Relaxed surfaces of Cu3AsS4 (I-42m)

Miller indices refer to the conventional cell with roughly a = 5.2 Å, c = 10.4 Å. A slab's termination, or an adsorbate's site, needn't be the most stable one. Unless it was free, the lattice is the bulk crystal's, which may come from another functional.

A (102) slab (6 As, 18 Cu and 24 S atoms), relaxed in r2SCAN+rVV10:
48
Lattice="5.2369 0 0 0 14.7853 0 0 0 23.4144" pbc="T T F"
S 1.464 3.71 6.906
As 2.835 9.2 6.924
S 1.329 7.533 7.026
S 1.378 10.921 7.006
S 1.205 14.686 7.152
Cu 2.27 5.614 7.491
Cu 2.249 1.828 7.59
Cu 2.281 12.796 7.652
Cu 0.191 3.71 8.717
Cu 0.098 10.961 8.847
S 3.999 1.9 8.918
S 4.002 5.51 8.879
Cu 0.045 7.428 8.894
S 3.91 9.222 8.978
S 4.008 12.814 8.981
As 5.222 14.737 8.973
S 1.305 3.679 10.737
Cu 2.66 1.848 10.751
As 2.663 5.496 10.761
S 1.343 7.345 10.783
Cu 2.614 9.2 10.804
S 1.316 11.036 10.786
Cu 2.636 12.906 10.793
S 1.339 14.782 10.821
S 3.957 1.777 12.593
Cu 0.017 3.654 12.621
S 3.935 5.524 12.628
Cu 5.232 7.36 12.61
S 3.961 9.215 12.631
As 0.044 11.063 12.654
S 3.923 12.88 12.678
Cu 0.041 14.712 12.663
As 2.604 1.823 14.441
S 1.389 3.745 14.433
S 1.292 7.338 14.436
Cu 2.663 9.132 14.52
S 1.383 11.05 14.535
S 1.381 14.66 14.496
Cu 2.717 5.598 14.567
Cu 2.81 12.85 14.697
Cu 4.899 3.763 15.762
Cu 4.868 14.731 15.824
Cu 4.889 10.946 15.924
S 3.823 1.874 16.263
S 3.996 5.639 16.408
S 3.948 9.027 16.389
As 0.217 7.36 16.49
S 4.083 12.85 16.508

A (110) slab (3 As, 9 Cu and 12 S atoms), relaxed in r2SCAN+rVV10 with the first 8 atoms held:
24
Lattice="6.3983 0 0 -2.1121 6.0397 0 0 0 23.4176" pbc="T T F"
Cu 3.199 0 10.793
S 3.215 2.259 10.773
Cu -1.056 3.02 10.793
S -1.04 5.279 10.813
As 0 0 12.645
S -0.012 2.254 12.645
Cu 2.143 3.02 12.645
S 2.155 5.307 12.645
S -1.17 5.371 6.783
S 3.235 2.245 7.154
Cu 2.795 0.073 7.61
Cu 5.14 3.377 7.61
Cu -1.976 5.943 8.774
As 2.165 3.004 8.915
S 0.033 2.217 8.96
S 2.204 5.276 8.96
S 3.183 2.282 14.492
S -0.995 5.247 14.48
Cu 3.237 0.009 14.573
Cu 5.346 2.981 14.573
Cu 6.089 0.219 15.901
S 0.065 2.351 16.42
S 2.089 5.202 16.42
As 2.257 2.939 16.508

A (112) slab (4 As, 12 Cu and 16 S atoms), relaxed in r2SCAN+rVV10 with the first 16 atoms held:
32
Lattice="6.3983 0 0 0 7.4061 0 0 0 23.9652" pbc="T T F"
S 4.267 0 10.09
S 1.04 1.872 10.095
S 4.244 3.703 10.122
S 1.04 5.535 10.095
Cu 2.112 0 10.856
Cu 5.311 1.852 10.856
As 2.112 3.703 10.856
Cu 5.311 5.555 10.856
S 2.101 0 13.142
S 5.296 1.832 13.115
S 2.124 3.703 13.11
S 5.296 5.575 13.115
As 6.367 0 13.875
Cu 3.168 1.852 13.875
Cu 6.367 3.703 13.875
Cu 3.168 5.555 13.875
S 6.347 0 7.101
S 3.204 1.809 7.065
S 0.01 3.703 7.095
S 3.204 5.597 7.065
As 4.239 0 7.815
Cu 1.03 1.878 7.774
Cu 4.324 3.703 7.778
Cu 1.03 5.528 7.774
S 0.022 0 16.191
S 3.193 1.927 16.186
S 6.226 3.703 16.183
S 3.193 5.48 16.186
Cu 4.231 0 16.377
Cu 1.041 1.923 16.376
Cu 1.041 5.483 16.376
As 4.209 3.703 17.22

A (111) slab (6 As, 18 Cu and 24 S atoms), relaxed in r2SCAN+rVV10 with the first 20 atoms held:
48
Lattice="7.4061 0 0 -3.703 11.0733 0 0 0 24.1889" pbc="T T F"
As 0 4.917 10.139
Cu 3.703 4.917 10.139
S 0 0.613 10.598
S 3.703 0.626 10.56
Cu 1.852 1.84 11.012
Cu 5.555 1.84 11.012
S -1.872 8.597 11.445
S 1.872 8.597 11.445
Cu 0 9.835 11.884
As 3.703 9.835 11.884
S 0 5.543 12.305
S 3.703 5.53 12.342
Cu -1.852 6.757 12.757
Cu 1.852 6.757 12.757
S 1.872 2.441 13.19
S 5.535 2.441 13.19
Cu 0 3.679 13.629
As 3.703 3.679 13.629
S 3.703 10.461 14.05
S 0 10.448 14.087
S 0 1.573 6.694
S 3.703 1.781 7.231
Cu 1.578 2.435 7.886
Cu 5.828 2.435 7.886
S -1.804 9.799 7.963
S 1.804 9.799 7.963
Cu 0 0.04 8.309
As 0 10.983 8.4
S 0 6.718 8.866
S 3.703 6.738 8.884
Cu -1.896 7.924 9.239
Cu 1.896 7.924 9.239
S 1.853 3.678 9.692
S 5.553 3.678 9.692
Cu 1.852 0.613 14.584
Cu 5.555 0.613 14.584
Cu 3.703 8.409 14.838
S -1.761 7.385 14.972
S 1.761 7.385 14.972
As 0 8.765 15.621
Cu -1.783 5.341 15.744
Cu 1.783 5.341 15.744
S 0 4.106 15.879
S 3.703 4.252 15.87
Cu 3.703 2.116 16.598
S 1.753 1.057 16.786
S 5.653 1.057 16.786
As 0 2.346 17.401
